Relaxed crystal structures

ZnS (P63mc), relaxed in HSE06:
{"group": "P6_3mc", "cell": {"a": 3.837, "c": 31.325}, "sites": [["Zn", "2a", 0, 0, 0], ["Zn", "2a", 0, 0, 0.2001], ["Zn", "2b", "1/3", "2/3", 0.1001], ["Zn", "2b", "1/3", "2/3", 0.4001], ["Zn", "2b", "1/3", "2/3", 0.8001], ["S", "2a", 0, 0, 0.075], ["S", "2a", 0, 0, 0.2751], ["S", "2b", "1/3", "2/3", 0.1752], ["S", "2b", "1/3", "2/3", 0.475], ["S", "2b", "1/3", "2/3", 0.8751]]}

Sr2Zn2As3 (C2/m), relaxed in HSE06:
{"group": "C2/m", "cell": {"a": 16.299, "b": 4.296, "c": 11.998, "beta": 126.28}, "sites": [["Sr", "4i", 0.1069, 0, 0.4511], ["Sr", "4i", 0.2331, 0, 0.836], ["Zn", "4i", 0.0883, 0, 0.1506], ["Zn", "4i", 0.462, 0, 0.1862], ["As", "4i", 0.1102, 0, 0.9576], ["As", "4i", 0.3489, 0, 0.7039], ["As", "4i", 0.4254, 0, 0.3759]]}

Ba2Tm2Zn8O13 (Cm), relaxed in HSE06:
{"group": "Cm", "cell": {"a": 10.985, "b": 6.352, "c": 10.126, "beta": 90.58}, "sites": [["Ba", "2a", 0, 0, 0], ["Ba", "2a", 0.3289, 0, 0.5002], ["Tm", "2a", 0.3018, 0, 0.1402], ["Tm", "2a", 0.9941, 0, 0.6286], ["Zn", "2a", 0.5012, 0, 0.7845], ["Zn", "2a", 0.6567, 0, 0.5549], ["Zn", "2a", 0.6882, 0, 0.0699], ["Zn", "2a", 0.8362, 0, 0.3105], ["Zn", "4b", 0.0681, 0.2503, 0.3175], ["Zn", "4b", 0.2497, 0.2391, 0.8111], ["O", "2a", 0.1706, 0, 0.2838], ["O", "2a", 0.1858, 0, 0.7127], ["O", "2a", 0.6597, 0, 0.2557], ["O", "2a", 0.6711, 0, 0.7533], ["O", "2a", 0.8252, 0, 0.5015], ["O", "4b", 0.046, 0.2681, 0.5071], ["O", "4b", 0.2106, 0.2285, 0.0024], ["O", "4b", 0.4139, 0.2569, 0.2168], ["O", "4b", 0.4275, 0.2657, 0.7896]]}
